Relaxed surfaces of Ag2ZnSiTe4 (I-42m)

Miller indices refer to the conventional cell with roughly a = 6.1 Å, c = 12.7 Å. A slab's termination, or an adsorbate's site, needn't be the most stable one. Unless it was free, the lattice is the bulk crystal's, which may come from another functional.

A (101) slab (12 Ag, 6 Si, 24 Te and 6 Zn atoms), relaxed in r2SCAN+rVV10 with the first 22 atoms held:
48
Lattice="7.729 0 0 -2.9885 11.1394 0 0 0 30.8328" pbc="T T F"
Te 1.248 4.338 11.892
Te 3.618 9.907 11.892
Zn 5.359 1.009 12.678
Zn 0 6.578 12.678
Te 2.879 0.354 13.464
Te 5.249 5.924 13.464
Ag 1.494 2.653 14.047
Ag 3.865 8.223 14.047
Te 6.607 2.187 14.739
Te 1.248 7.757 14.739
Si 5.359 4.298 15.416
Si 0 9.868 15.416
Te 2.973 3.734 16.094
Te -2.386 9.304 16.094
Ag 6.853 0.373 16.786
Ag 1.494 5.943 16.786
Te -1.122 5.346 17.369
Te 1.248 10.916 17.369
Zn 2.988 2.017 18.155
Zn 5.359 7.587 18.155
Te 0.509 1.363 18.941
Te 2.879 6.933 18.941
Te -0.335 4.832 7.84
Te 2.142 10.164 7.976
Te 1.162 1.462 8.876
Te 3.4 6.664 9.011
Ag -1.669 6.69 9.275
Ag 3.727 0.82 9.501
Zn 6.626 0.391 9.576
Si 0.009 3.535 9.831
Si 2.276 8.64 9.977
Te 5.364 2.727 10.688
Te -0.137 8.357 10.759
Ag -1.503 10.821 11.05
Ag 3.857 5.124 11.206
Ag -0.673 3.812 19.664
Ag 1.714 9.456 19.725
Te 4.355 3.148 20.055
Te -1.081 8.798 20.106
Si 2.943 5.112 20.859
Si -2.232 11.013 20.984
Ag 4.007 0.787 21.338
Zn 4.161 8.032 21.31
Ag -1.178 6.428 21.5
Te 0.734 4.582 21.851
Te 3.206 10.374 21.904
Te 4.186 5.993 22.867
Te 1.918 0.498 22.999

A (102) slab (10 Ag, 5 Si, 20 Te and 5 Zn atoms), relaxed in r2SCAN+rVV10:
40
Lattice="6.0531 0 0 0 17.6701 0 0 0 23.457" pbc="T T F"
Te 4.344 8.919 6.642
Te 4.281 17.631 6.938
Te 4.792 4.733 7.418
Te 4.64 13.649 7.395
Zn 3.377 6.951 7.895
Ag 3.577 11.147 7.915
Ag 3.585 2.358 8.007
Si 3.384 15.659 8.054
Ag 5.508 9.138 9.088
Ag 5.687 0.416 9.289
Te 1.277 6.947 9.519
Te 1.393 15.792 9.49
Te 1.371 2.592 9.583
Si 0.008 4.748 9.573
Te 1.463 11.244 9.637
Zn 0.003 13.416 9.675
Te 4.518 4.798 11.631
Zn 2.953 2.614 11.729
Ag 2.967 7.092 11.673
Te 4.43 9.412 11.676
Si 2.889 11.449 11.729
Te 4.518 0.431 11.826
Te 4.43 13.487 11.781
Ag 2.967 15.807 11.784
Zn 0.003 9.483 13.782
Te 1.463 11.654 13.82
Si 0.008 0.481 13.884
Te 1.371 2.637 13.874
Te 1.277 15.951 13.938
Te 1.393 7.107 13.967
Ag 5.687 4.813 14.168
Ag 5.508 13.761 14.369
Si 3.384 7.239 15.403
Ag 3.585 2.87 15.45
Ag 3.577 11.752 15.542
Zn 3.377 15.948 15.563
Te 4.792 0.496 16.039
Te 4.64 9.25 16.062
Te 4.281 5.268 16.52
Te 4.344 13.98 16.815

A (211) slab (8 Ag, 4 Si, 16 Te and 4 Zn atoms), relaxed in r2SCAN+rVV10 with the first 12 atoms held:
32
Lattice="7.729 0 0 0.6182 11.5167 0 0 0 25.8882" pbc="T T F"
Te 4.111 1.774 11.016
Ag 1.494 2.513 11.403
Te 3.004 9.108 11.738
Si 0.618 9.926 12.066
Te 1.741 5.02 12.498
Ag 6.853 5.822 12.728
Te 0.11 0.768 13.01
Zn 5.359 1.718 13.39
Te 7.099 8.392 13.665
Ag 4.483 9.131 14.052
Te 5.374 4.208 14.387
Si 2.988 5.027 14.715
Te 3.718 4.042 7.545
Te 2.505 6.657 8.195
Ag 1.183 4.446 8.819
Te 7.354 2.348 8.966
Ag 7.807 7.015 9.439
Si 5.244 3.508 9.551
Te 7.429 9.749 9.738
Te 5.535 5.858 10.426
Ag 4.997 10.578 10.576
Zn 3.017 6.64 10.827
Te 4.135 0.147 15.086
Ag 1.288 1.017 15.554
Zn 1.151 8.69 15.575
Te 3.307 7.267 15.854
Ag 6.6 2.895 16.496
Te 1.627 3.722 16.46
Zn 3.517 1.995 16.931
Te 0.886 10.608 17.239
Si 5.999 10.801 17.417
Te 5.385 1.674 18.603

A (001) slab (4 Ag, 2 Si, 8 Te and 2 Zn atoms), relaxed in r2SCAN+rVV10:
16
Lattice="6.0531 0 0 0 6.0531 0 0 0 27.2713" pbc="T T F"
Ag 0 3.027 8.417
Te 1.882 1.345 8.895
Te 4.171 4.708 8.895
Zn 0 0 10.355
Si 3.027 3.027 10.453
Te 4.59 1.658 11.925
Te 1.463 4.395 11.925
Ag 3.027 0 13.393
Ag 0 3.027 13.879
Te 1.563 1.368 15.346
Te 4.49 4.685 15.346
Si 0 0 16.819
Zn 3.027 3.027 16.916
Te 4.909 1.682 18.376
Te 1.144 4.371 18.376
Ag 3.027 0 18.854

A (101) slab (12 Ag, 6 Si, 24 Te and 6 Zn atoms), relaxed in r2SCAN+rVV10:
48
Lattice="6.0531 0 0 0 14.2236 0 0 0 30.8328" pbc="T T F"
Te 5.236 4.737 7.641
Te 1.732 12.276 8.066
Te 1.41 7.585 8.823
Ag 3.181 3.839 8.934
Te 4.074 0.884 9.3
Ag 0.596 10.082 9.312
Zn 0.164 13.725 9.454
Si 6.007 5.764 9.749
Si 3.084 12.894 10.102
Te 1.373 3.871 10.827
Te 4.451 10.86 10.753
Ag 2.674 8.659 10.971
Ag 5.939 1.589 11.253
Te 4.49 6.615 11.678
Te 1.438 13.574 11.988
Zn 3.012 4.662 12.731
Zn 5.97 11.491 12.838
Te 1.563 9.526 13.421
Te 4.567 2.591 13.474
Ag 5.974 7.31 13.844
Ag 2.966 0.461 14.082
Te 4.332 12.352 14.724
Te 1.46 5.273 14.855
Si 6.007 3.317 15.439
Si 2.98 10.29 15.394
Te 4.486 8.335 15.978
Te 1.305 1.256 16.109
Ag 5.992 13.146 16.751
Ag 2.948 6.297 16.988
Te 4.589 4.082 17.411
Te 1.54 11.016 17.359
Zn 2.943 2.117 17.995
Zn 6.039 8.945 18.102
Te 4.465 0.033 18.845
Te 1.463 6.992 19.155
Ag 2.912 12.019 19.58
Ag 5.701 4.949 19.862
Te 4.4 9.737 20.006
Te 1.425 2.747 20.08
Si 0.058 0.714 20.73
Si 2.981 7.844 21.084
Zn 3.19 14.106 21.379
Ag 3.622 3.525 21.521
Te 1.047 12.723 21.533
Ag 0.154 9.769 21.899
Te 4.436 6.022 22.01
Te 4.758 1.332 22.767
Te 2.21 8.871 23.192

A (101) slab (16 Ag, 8 Si, 32 Te and 8 Zn atoms), relaxed in r2SCAN+rVV10:
64
Lattice="6.0531 0 0 0 14.2236 0 0 0 36.3104" pbc="T T F"
Te 5.264 4.748 7.628
Te 1.748 12.272 8.083
Te 1.42 7.592 8.829
Ag 3.19 3.849 8.887
Te 4.081 0.884 9.302
Ag 0.608 10.086 9.334
Zn 0.175 13.73 9.454
Si 6.024 5.761 9.749
Si 3.097 12.897 10.121
Te 1.4 3.856 10.794
Te 4.47 10.87 10.78
Ag 2.7 8.663 10.967
Ag 5.97 1.577 11.235
Te 4.493 6.6 11.676
Te 1.453 13.58 12.009
Zn 3.033 4.622 12.716
Zn 5.975 11.507 12.873
Te 1.59 9.543 13.421
Te 4.606 2.561 13.46
Ag 5.96 7.368 13.835
Ag 2.984 0.459 14.098
Te 1.415 5.263 14.782
Te 4.351 12.363 14.774
Si 6.036 3.27 15.439
Si 2.971 10.313 15.416
Te 4.508 8.381 16.005
Te 1.392 1.283 16.164
Ag 3.02 6.229 16.8
Ag 5.978 13.258 16.801
Te 1.508 11.073 17.35
Te 4.55 4.004 17.365
Zn 6.015 9.035 18.122
Zn 2.988 1.996 18.189
Te 1.523 7.027 18.945
Te 4.534 14.183 18.961
Ag 6.047 4.803 19.51
Ag 2.951 11.997 19.509
Te 4.418 9.749 20.146
Te 1.481 2.65 20.305
Si 5.997 0.719 20.895
Si 3.009 7.761 20.871
Te 4.442 5.768 21.529
Te 1.324 12.892 21.537
Ag 6.011 10.573 22.213
Ag 2.933 3.664 22.475
Te 4.616 1.488 22.89
Te 1.579 8.471 22.85
Zn 2.949 13.748 23.437
Zn 0.006 6.41 23.595
Te 4.48 11.675 24.302
Te 1.466 4.432 24.635
Ag 2.943 9.454 25.076
Ag 5.726 2.369 25.343
Te 1.444 0.161 25.531
Te 4.426 7.176 25.516
Si 0.07 12.358 26.189
Si 2.997 5.27 26.561
Zn 3.202 11.525 26.856
Ag 3.634 0.946 26.976
Te 1.055 10.148 27.008
Ag 0.164 7.183 27.423
Te 4.446 3.44 27.482
Te 4.775 12.983 28.227
Te 2.238 6.283 28.682

A (112) slab (6 Ag, 3 Si, 12 Te and 3 Zn atoms), relaxed in r2SCAN+rVV10 with the first 12 atoms held:
24
Lattice="7.729 0 0 0 8.5604 0 0 0 24.9506" pbc="T T F"
Te 2.973 0 10.623
Te 6.607 2.055 10.571
Te 6.607 6.505 10.571
Te 2.879 4.28 10.764
Zn 2.988 0 13.305
Ag 6.853 2.14 13.305
Si 2.988 4.28 13.305
Ag 6.853 6.42 13.305
Te 4.236 2.225 14.135
Te 4.236 6.335 14.135
Te 0.603 4.28 14.187
Te 0.509 0 14.328
Te 5.176 0 7.177
Si 5.286 0 9.502
Ag 1.46 2.105 10.076
Ag 1.46 6.455 10.076
Zn 5.406 4.28 10.362
Zn 1.136 4.28 16.732
Ag 3.894 1.553 16.765
Ag 3.894 7.007 16.765
Si 0.347 0 16.86
Te 5.795 0 17.922
Te 1.498 2.02 17.997
Te 1.498 6.54 17.997

A (323) slab (14 Ag, 7 Si, 28 Te and 7 Zn atoms), relaxed in r2SCAN+rVV10 with the first 20 atoms held:
56
Lattice="11.5333 0 0 -5.5939 13.0775 0 0 0 25.0927" pbc="T T F"
Si 4.765 6.241 10.718
Te 4.076 3.799 10.888
Ag 0.587 7.621 11.108
Te -0.073 4.973 11.422
Zn -3.591 9.001 11.499
Te 7.127 6.449 11.639
Ag 3.764 10.381 11.89
Te 3.166 7.705 12.048
Si -0.414 11.761 12.281
Te -1.104 9.318 12.452
Ag 1.001 0.063 12.672
Te 6.28 10.493 12.985
Zn 8.356 1.443 13.063
Te 1.947 11.969 13.202
Ag 4.178 2.823 13.454
Te 3.581 0.147 13.612
Si 0 4.203 13.844
Te -0.689 1.76 14.015
Ag 7.355 5.583 14.235
Te 6.695 2.935 14.548
Te 0.696 9.189 7.313
Te 0.922 4.72 7.604
Te -1.599 5.883 7.807
Te 4.896 6.764 8.302
Ag 2.195 7.097 8.288
Si 10.104 1.02 8.804
Ag 5.362 9.344 8.84
Te -3.225 9.25 8.888
Zn 1.48 11.011 8.927
Si -0.848 8.063 9.004
Te 3.945 11.556 9.325
Ag -3.18 11.89 9.47
Zn 1.555 3.567 9.907
Te -0.471 12.508 9.87
Te 0.906 0.987 10.048
Ag 5.942 2.004 10.218
Ag 8.888 4.942 10.162
Te 8.574 2.238 10.581
Zn 3.191 7.228 14.727
Te 2.348 4.472 14.781
Ag -0.664 8.871 15.111
Te -1.495 5.578 15.33
Si 6.327 9.631 15.391
Te 5.641 7.218 15.744
Ag 2.116 10.828 15.709
Zn -2.278 12.33 16.156
Zn 10.151 3.199 16.336
Te 1.591 8.289 16.438
Ag 11.239 0.601 16.549
Te -2.915 9.763 16.469
Si 6.976 1.485 16.573
Ag 1.84 2.659 16.621
Te 4.727 11.075 16.705
Te 0.276 12.517 17.191
Te 1.992 0.489 18.043
Te 8.847 1.903 18.098

A (321) slab (14 Ag, 7 Si, 28 Te and 7 Zn atoms), relaxed in r2SCAN+rVV10 with the first 23 atoms held:
56
Lattice="7.729 0 0 3.6067 18.3265 0 0 0 27.413" pbc="T T F"
Ag 1.494 2.966 11.473
Te 8.457 12.867 11.65
Zn 5.977 13.862 11.889
Te 1.741 5.604 12.194
Ag 6.853 6.431 12.306
Te 5.993 16.47 12.516
Si 3.607 17.327 12.722
Te 7.099 9.109 12.862
Ag 4.483 9.896 13.138
Te 7.839 1.471 13.315
Zn 5.359 2.466 13.554
Te 4.729 12.535 13.859
Ag 9.841 13.362 13.97
Te 5.374 5.074 14.181
Si 2.988 5.931 14.386
Te 10.088 16.04 14.526
Ag 7.471 16.827 14.803
Te 3.098 8.402 14.98
Zn 8.347 9.397 15.219
Te 4.111 1.139 15.524
Ag 1.494 1.966 15.635
Te 8.363 12.005 15.845
Si 5.977 12.862 16.051
Te 3.662 3.879 7.498
Te 2.465 6.596 7.737
Ag 1.13 4.512 8.682
Te 7.316 9.893 8.838
Ag 7.785 7.164 8.905
Te 7.314 2.445 9.133
Te 5.199 13.779 9.441
Si 5.205 3.684 9.539
Ag 4.99 11.134 9.677
Te 5.519 6.135 10.033
Zn 3.026 7.017 10.323
Ag 2.791 14.151 10.526
Te 10.357 16.932 10.476
Te 3.053 9.589 10.796
Si 8.36 10.369 11.05
Ag 7.937 17.804 11.202
Te 4.05 2.195 11.262
Te 1.729 4.687 16.209
Zn 4.132 16.627 16.305
Ag 6.559 5.229 16.653
Si 6.048 1.909 16.941
Te 6.265 15.271 16.885
Te 7.17 7.951 17.088
Ag 4.335 8.975 17.424
Te 0.21 0.476 17.75
Zn 3.635 5.166 17.957
Te 4.692 11.778 18.005
Ag 9.684 10.969 18.061
Zn 6.565 10.063 18.622
Te 5.628 3.624 18.707
Te 3.354 7.272 19.369
Si 8.454 7.47 19.513
Te 8.456 10.012 20.304

A (321) slab (14 Ag, 7 Si, 28 Te and 7 Zn atoms), relaxed in r2SCAN+rVV10 with the first 23 atoms held:
56
Lattice="7.729 0 0 3.6067 18.3265 0 0 0 27.413" pbc="T T F"
Ag 1.494 2.966 11.473
Te 8.457 12.867 11.65
Zn 5.977 13.862 11.889
Te 1.741 5.604 12.194
Ag 6.853 6.431 12.306
Te 5.993 16.47 12.516
Si 3.607 17.327 12.722
Te 7.099 9.109 12.862
Ag 4.483 9.896 13.138
Te 7.839 1.471 13.315
Zn 5.359 2.466 13.554
Te 4.729 12.535 13.859
Ag 9.841 13.362 13.97
Te 5.374 5.074 14.181
Si 2.988 5.931 14.386
Te 10.088 16.04 14.526
Ag 7.471 16.827 14.803
Te 3.098 8.402 14.98
Zn 8.347 9.397 15.219
Te 4.111 1.139 15.524
Ag 1.494 1.966 15.635
Te 8.363 12.005 15.845
Si 5.977 12.862 16.051
Te 3.656 3.885 7.493
Te 2.456 6.603 7.739
Ag 1.123 4.514 8.677
Te 7.288 9.904 8.845
Ag 7.77 7.171 8.895
Te 7.309 2.443 9.128
Te 5.224 13.795 9.423
Si 5.197 3.679 9.535
Ag 4.948 11.16 9.681
Te 5.515 6.129 10.035
Zn 3.022 7.009 10.321
Ag 2.818 14.106 10.515
Te 10.36 16.902 10.475
Te 3.042 9.584 10.799
Si 8.351 10.37 11.051
Ag 7.945 17.793 11.192
Te 4.049 2.186 11.259
Te 1.738 4.687 16.209
Zn 4.139 16.63 16.303
Ag 6.561 5.237 16.651
Si 6.11 1.931 16.875
Te 6.268 15.265 16.88
Te 7.176 7.953 17.086
Ag 4.337 8.972 17.426
Te 0.226 0.461 17.757
Zn 3.664 5.152 17.948
Te 4.694 11.772 18.001
Ag 9.685 10.969 18.062
Zn 6.569 10.058 18.624
Te 5.653 3.607 18.688
Te 3.366 7.259 19.364
Si 8.467 7.464 19.508
Te 8.463 10.006 20.304
